Relaxed structures from a DFT study of the reaction P(SiH3)3(g) + Cl* → P(SiH3)2* + SiH3Cl(g) (exchange with a surface group; the two bonds swap partners) at a surface Ge atom next to Ge on Cl-covered Si(001)-2×1

They can include metastable forms and reference structures, such as a clean host or a free molecule. Learned potentials proposed many of the starting structures, and made any amorphous part.

A slab (Cl16Ge2H41PSi113), relaxed in r2SCAN+rVV10 with the first 64 atoms held:
173
Lattice="15.3748 0 0 0 15.3748 0 0 0 30" pbc="T T F"
H 1.922 0.789 6
H 5.766 0.789 6
H 9.609 0.789 6
H 13.453 0.789 6
H 1.922 3.055 6
H 5.766 3.055 6
H 9.609 3.055 6
H 13.453 3.055 6
H 1.922 4.633 6
H 5.766 4.633 6
H 9.609 4.633 6
H 13.453 4.633 6
H 1.922 6.899 6
H 5.766 6.899 6
H 9.609 6.899 6
H 13.453 6.899 6
H 1.922 8.476 6
H 5.766 8.476 6
H 9.609 8.476 6
H 13.453 8.476 6
H 1.922 10.742 6
H 5.766 10.742 6
H 9.609 10.742 6
H 13.453 10.742 6
H 1.922 12.32 6
H 5.766 12.32 6
H 9.609 12.32 6
H 13.453 12.32 6
H 1.922 14.586 6
H 5.766 14.586 6
H 9.609 14.586 6
H 13.453 14.586 6
Si 1.922 1.922 6.968
Si 5.766 1.922 6.968
Si 9.609 1.922 6.968
Si 13.453 1.922 6.968
Si 1.922 5.766 6.968
Si 5.766 5.766 6.968
Si 9.609 5.766 6.968
Si 13.453 5.766 6.968
Si 1.922 9.609 6.968
Si 5.766 9.609 6.968
Si 9.609 9.609 6.968
Si 13.453 9.609 6.968
Si 1.922 13.453 6.968
Si 5.766 13.453 6.968
Si 9.609 13.453 6.968
Si 13.453 13.453 6.968
Si 0 1.922 8.327
Si 3.844 1.922 8.327
Si 7.687 1.922 8.327
Si 11.531 1.922 8.327
Si 0 5.766 8.327
Si 3.844 5.766 8.327
Si 7.687 5.766 8.327
Si 11.531 5.766 8.327
Si 0 9.609 8.327
Si 3.844 9.609 8.327
Si 7.687 9.609 8.327
Si 11.531 9.609 8.327
Si 0 13.453 8.327
Si 3.844 13.453 8.327
Si 7.687 13.453 8.327
Si 11.531 13.453 8.327
Si 3.873 0 9.684
Si 7.656 0 9.683
Si 11.563 -0.001 9.683
Si 15.345 0 9.684
Si 3.872 3.843 9.683
Si 7.656 3.844 9.684
Si 11.562 3.844 9.684
Si 15.346 3.843 9.683
Si 3.875 7.687 9.686
Si 7.659 7.687 9.687
Si 11.559 7.687 9.687
Si 15.343 7.687 9.686
Si 3.872 11.532 9.682
Si 7.656 11.532 9.683
Si 11.564 11.532 9.682
Si 15.347 11.532 9.682
Si 1.922 0 10.966
Si 1.922 3.844 10.966
Si 9.609 3.843 10.964
Si 1.922 7.687 10.967
Si 9.609 7.686 10.975
Si 1.922 11.53 10.966
Si 9.61 11.536 10.959
Si 9.61 15.373 10.96
Si 5.764 0 11.118
Si 13.454 0 11.119
Si 5.763 3.84 11.115
Si 13.455 3.84 11.116
Si 5.768 7.686 11.122
Si 13.45 7.686 11.123
Si 5.762 11.535 11.114
Si 13.457 11.535 11.115
Si 1.922 1.922 12.289
Si 9.61 1.918 12.281
Si 1.921 5.765 12.29
Si 9.609 5.759 12.298
Si 1.922 9.609 12.29
Si 9.61 9.62 12.285
Si 1.922 13.453 12.288
Si 9.61 13.454 12.286
Si 5.763 1.92 12.515
Si 13.455 1.921 12.516
Si 5.759 5.758 12.515
Si 13.458 5.758 12.515
Si 5.758 9.616 12.51
Si 13.46 9.616 12.511
Si 5.764 13.454 12.516
Si 13.455 13.454 12.516
Si 0.093 1.922 13.77
Si 3.751 1.922 13.77
Si 7.782 1.912 13.759
Si 11.437 1.914 13.762
Si 7.769 5.721 13.767
Si 11.447 5.721 13.768
Si 0.093 5.764 13.773
Si 3.75 5.765 13.773
Si 0.093 9.61 13.772
Si 3.751 9.61 13.773
Si 7.772 9.654 13.752
Si 11.446 9.654 13.754
Si 0.094 13.453 13.769
Si 3.75 13.453 13.77
Si 7.78 13.459 13.765
Si 11.44 13.46 13.767
Si 0.712 0 14.983
Si 3.132 0 14.983
Si 8.4 -0.001 14.978
Si 10.818 0.001 14.981
Si 0.713 3.842 14.987
Si 3.132 3.843 14.986
Si 8.396 3.815 14.992
Si 10.819 3.818 14.996
Si 0.713 7.687 14.985
Si 3.13 7.687 14.985
Ge 8.349 7.694 14.998
Ge 10.864 7.693 14.999
Si 0.712 11.532 14.985
Si 3.132 11.532 14.985
Si 8.4 11.55 14.99
Si 10.818 11.551 14.99
Cl 0.008 -0.001 16.917
Cl 3.834 0.001 16.918
Cl 11.519 0.005 16.917
Cl 0.012 3.843 16.922
Cl 3.835 3.845 16.92
Cl 7.645 3.788 16.904
Cl 11.564 3.801 16.912
Cl 0.047 7.684 16.929
Cl 3.794 7.686 16.93
Cl 0.006 11.531 16.918
Cl 3.839 11.532 16.918
Cl 7.702 11.539 16.924
Cl 11.517 11.54 16.924
Cl 7.694 15.369 16.911
Cl 11.744 7.741 16.973
Cl 7.461 7.755 16.967
P 9.504 5.972 19.275
H 9.457 9.036 19.378
H 6.897 4.489 19.892
H 6.688 6.892 20.028
H 12.148 4.74 20.163
Si 10.053 7.948 20.192
H 11.533 8.077 20.182
Si 7.555 5.734 20.363
H 10.245 3.303 20.56
Si 10.744 4.699 20.645
H 9.575 8.076 21.594
H 7.71 5.661 21.839
H 10.711 5.136 22.065

A slab (Cl16Ge2H41PSi113), relaxed in r2SCAN+rVV10 with the first 64 atoms held:
173
Lattice="15.3748 0 0 0 15.3748 0 0 0 30" pbc="T T F"
H 1.922 0.789 6
H 5.766 0.789 6
H 9.609 0.789 6
H 13.453 0.789 6
H 1.922 3.055 6
H 5.766 3.055 6
H 9.609 3.055 6
H 13.453 3.055 6
H 1.922 4.633 6
H 5.766 4.633 6
H 9.609 4.633 6
H 13.453 4.633 6
H 1.922 6.899 6
H 5.766 6.899 6
H 9.609 6.899 6
H 13.453 6.899 6
H 1.922 8.476 6
H 5.766 8.476 6
H 9.609 8.476 6
H 13.453 8.476 6
H 1.922 10.742 6
H 5.766 10.742 6
H 9.609 10.742 6
H 13.453 10.742 6
H 1.922 12.32 6
H 5.766 12.32 6
H 9.609 12.32 6
H 13.453 12.32 6
H 1.922 14.586 6
H 5.766 14.586 6
H 9.609 14.586 6
H 13.453 14.586 6
Si 1.922 1.922 6.968
Si 5.766 1.922 6.968
Si 9.609 1.922 6.968
Si 13.453 1.922 6.968
Si 1.922 5.766 6.968
Si 5.766 5.766 6.968
Si 9.609 5.766 6.968
Si 13.453 5.766 6.968
Si 1.922 9.609 6.968
Si 5.766 9.609 6.968
Si 9.609 9.609 6.968
Si 13.453 9.609 6.968
Si 1.922 13.453 6.968
Si 5.766 13.453 6.968
Si 9.609 13.453 6.968
Si 13.453 13.453 6.968
Si 0 1.922 8.327
Si 3.844 1.922 8.327
Si 7.687 1.922 8.327
Si 11.531 1.922 8.327
Si 0 5.766 8.327
Si 3.844 5.766 8.327
Si 7.687 5.766 8.327
Si 11.531 5.766 8.327
Si 0 9.609 8.327
Si 3.844 9.609 8.327
Si 7.687 9.609 8.327
Si 11.531 9.609 8.327
Si 0 13.453 8.327
Si 3.844 13.453 8.327
Si 7.687 13.453 8.327
Si 11.531 13.453 8.327
Si 3.873 0 9.684
Si 7.655 0 9.683
Si 11.563 0 9.683
Si 15.345 0 9.684
Si 3.872 3.843 9.682
Si 7.655 3.843 9.682
Si 11.563 3.843 9.682
Si 15.347 3.843 9.682
Si 3.875 7.688 9.686
Si 7.659 7.688 9.688
Si 11.559 7.688 9.687
Si 15.344 7.688 9.686
Si 3.872 11.532 9.683
Si 7.657 11.531 9.684
Si 11.562 11.531 9.684
Si 15.346 11.532 9.683
Si 1.922 0 10.966
Si 9.609 0.002 10.96
Si 1.922 3.845 10.966
Si 9.609 3.839 10.959
Si 1.922 7.688 10.967
Si 9.609 7.689 10.975
Si 1.922 11.531 10.966
Si 9.609 11.531 10.964
Si 5.764 0 11.119
Si 13.454 0 11.118
Si 5.762 3.84 11.115
Si 13.457 3.839 11.114
Si 5.768 7.689 11.123
Si 13.451 7.688 11.122
Si 5.763 11.535 11.116
Si 13.456 11.535 11.115
Si 1.922 1.922 12.288
Si 9.609 1.921 12.286
Si 1.922 5.766 12.29
Si 9.609 5.755 12.285
Si 1.922 9.61 12.291
Si 9.61 9.616 12.298
Si 1.922 13.453 12.289
Si 9.609 13.457 12.281
Si 5.763 1.921 12.516
Si 13.455 1.921 12.516
Si 5.759 5.759 12.512
Si 13.461 5.758 12.51
Si 5.761 9.616 12.516
Si 13.459 9.617 12.514
Si 5.764 13.454 12.517
Si 13.455 13.454 12.516
Si 0.093 1.922 13.769
Si 3.75 1.922 13.77
Si 7.779 1.916 13.765
Si 11.439 1.916 13.765
Si 7.773 5.721 13.754
Si 11.446 5.72 13.752
Si 0.093 5.765 13.772
Si 3.751 5.765 13.772
Si 0.094 9.61 13.773
Si 3.75 9.611 13.773
Si 7.771 9.653 13.769
Si 11.449 9.654 13.767
Si 0.093 13.452 13.77
Si 3.751 13.453 13.771
Si 7.782 13.461 13.761
Si 11.437 13.462 13.76
Si 0.712 0 14.983
Si 3.131 0 14.984
Si 8.4 0.001 14.979
Si 10.819 0.001 14.979
Si 0.711 3.843 14.985
Si 3.131 3.843 14.985
Si 8.4 3.824 14.99
Si 10.819 3.824 14.991
Si 0.714 7.687 14.985
Si 3.13 7.688 14.984
Ge 8.355 7.682 15.001
Ge 10.87 7.681 14.997
Si 0.711 11.532 14.987
Si 3.131 11.532 14.987
Si 8.398 11.558 14.996
Si 10.822 11.559 14.994
Cl 0.007 0 16.916
Cl 3.834 0.001 16.918
Cl 7.695 0.004 16.912
Cl 11.522 0.005 16.913
Cl 0.003 3.842 16.917
Cl 3.837 3.845 16.918
Cl 7.701 3.835 16.924
Cl 11.515 3.837 16.925
Cl 0.051 7.69 16.931
Cl 3.798 7.69 16.927
Cl 0.009 11.531 16.921
Cl 3.831 11.531 16.922
Cl 7.65 11.577 16.91
Cl 11.566 11.583 16.909
Cl 7.476 7.629 16.975
Cl 11.758 7.623 16.966
P 9.71 9.394 19.289
H 9.868 6.338 19.431
H 12.235 11.003 19.927
H 12.587 8.612 19.959
H 7.041 10.589 20.131
H 7.738 7.227 20.164
Si 9.209 7.411 20.216
Si 11.66 9.703 20.355
H 8.913 12.059 20.545
Si 8.436 10.656 20.635
H 9.651 7.31 21.632
H 11.529 9.705 21.836
H 8.449 10.235 22.059

A slab (Cl15Ge2H38PSi112), relaxed in r2SCAN+rVV10 with the first 64 atoms held:
168
Lattice="15.3748 0 0 0 15.3748 0 0 0 30" pbc="T T F"
H 1.922 0.789 6
H 5.766 0.789 6
H 9.609 0.789 6
H 13.453 0.789 6
H 1.922 3.055 6
H 5.766 3.055 6
H 9.609 3.055 6
H 13.453 3.055 6
H 1.922 4.633 6
H 5.766 4.633 6
H 9.609 4.633 6
H 13.453 4.633 6
H 1.922 6.899 6
H 5.766 6.899 6
H 9.609 6.899 6
H 13.453 6.899 6
H 1.922 8.476 6
H 5.766 8.476 6
H 9.609 8.476 6
H 13.453 8.476 6
H 1.922 10.742 6
H 5.766 10.742 6
H 9.609 10.742 6
H 13.453 10.742 6
H 1.922 12.32 6
H 5.766 12.32 6
H 9.609 12.32 6
H 13.453 12.32 6
H 1.922 14.586 6
H 5.766 14.586 6
H 9.609 14.586 6
H 13.453 14.586 6
Si 1.922 1.922 6.968
Si 5.766 1.922 6.968
Si 9.609 1.922 6.968
Si 13.453 1.922 6.968
Si 1.922 5.766 6.968
Si 5.766 5.766 6.968
Si 9.609 5.766 6.968
Si 13.453 5.766 6.968
Si 1.922 9.609 6.968
Si 5.766 9.609 6.968
Si 9.609 9.609 6.968
Si 13.453 9.609 6.968
Si 1.922 13.453 6.968
Si 5.766 13.453 6.968
Si 9.609 13.453 6.968
Si 13.453 13.453 6.968
Si 0 1.922 8.327
Si 3.844 1.922 8.327
Si 7.687 1.922 8.327
Si 11.531 1.922 8.327
Si 0 5.766 8.327
Si 3.844 5.766 8.327
Si 7.687 5.766 8.327
Si 11.531 5.766 8.327
Si 0 9.609 8.327
Si 3.844 9.609 8.327
Si 7.687 9.609 8.327
Si 11.531 9.609 8.327
Si 0 13.453 8.327
Si 3.844 13.453 8.327
Si 7.687 13.453 8.327
Si 11.531 13.453 8.327
Si 3.871 0.001 9.679
Si 7.653 -0.001 9.677
Si 11.573 0 9.673
Si 15.348 0.001 9.682
Si 3.877 3.846 9.686
Si 7.658 3.845 9.686
Si 11.562 3.845 9.683
Si 15.348 3.845 9.685
Si 3.878 7.687 9.69
Si 7.658 7.686 9.692
Si 11.553 7.687 9.691
Si 15.342 7.687 9.687
Si 3.873 11.529 9.685
Si 7.653 11.53 9.683
Si 11.555 11.528 9.686
Si 15.345 11.532 9.681
Si 9.617 15.367 10.933
Si 1.923 0.005 10.965
Si 1.926 3.849 10.968
Si 9.611 3.848 10.965
Si 1.922 7.689 10.968
Si 9.605 7.68 10.987
Si 1.92 11.533 10.964
Si 9.6 11.515 10.969
Si 5.76 0.003 11.108
Si 13.459 0.001 11.113
Si 13.454 3.843 11.115
Si 5.768 3.853 11.124
Si 5.769 7.685 11.133
Si 13.447 7.685 11.122
Si 5.764 11.526 11.121
Si 13.452 11.535 11.111
Si 1.926 1.927 12.29
Si 9.618 1.906 12.251
Si 1.928 5.769 12.295
Si 9.607 5.755 12.315
Si 1.916 9.612 12.289
Si 9.582 9.602 12.315
Si 1.922 13.456 12.285
Si 9.619 13.456 12.259
Si 5.763 1.923 12.506
Si 13.46 1.921 12.509
Si 5.781 5.767 12.542
Si 13.45 5.759 12.519
Si 5.764 9.609 12.533
Si 13.448 9.617 12.507
Si 5.757 13.458 12.5
Si 13.457 13.456 12.508
Si 7.794 1.911 13.721
Si 11.435 1.906 13.737
Si 7.783 13.478 13.718
Si 11.44 13.462 13.749
Si 0.095 1.925 13.769
Si 3.756 1.927 13.772
Si 11.444 5.729 13.785
Si 0.089 5.762 13.767
Si 3.757 5.774 13.784
Si 7.794 5.77 13.813
Si 0.081 9.615 13.765
Si 3.743 9.614 13.774
Si 7.761 9.615 13.822
Si 11.437 9.647 13.755
Si 0.092 13.457 13.765
Si 3.75 13.458 13.766
Si 8.399 11.581 14.939
Si 0.713 0.003 14.98
Si 3.133 0.004 14.981
Si 8.401 0.003 14.955
Si 0.716 3.846 14.985
Si 3.135 3.849 14.987
Si 8.399 3.803 14.967
Si 10.832 3.801 14.983
Si 0.691 7.689 14.972
Si 3.101 7.697 14.983
Ge 10.842 7.702 15.022
Si 0.703 11.535 14.979
Si 3.123 11.539 14.979
Si 10.814 11.556 14.97
Si 10.816 15.373 14.964
Ge 8.317 7.695 15.187
Cl 0.009 0.001 16.915
Cl 3.833 0.005 16.917
Cl 7.585 3.581 16.851
Cl 11.667 3.687 16.864
Cl 0.032 3.846 16.926
Cl 3.824 3.858 16.927
Cl 0.031 7.685 16.918
Cl 15.37 11.535 16.912
Cl 3.819 11.557 16.918
Cl 11.484 11.554 16.916
Cl 7.694 11.727 16.87
Cl 7.683 15.359 16.884
Cl 11.517 15.354 16.899
Cl 3.678 7.739 16.96
Cl 11.813 7.786 16.963
P 7.209 7.198 17.175
H 9.791 5.561 17.524
H 5.887 9.803 18.244
Si 8.859 6.28 18.414
Si 7.003 8.911 18.621
H 8.247 9.665 18.887
H 9.59 7.304 19.198
H 8.198 5.342 19.352
H 6.63 8.156 19.849
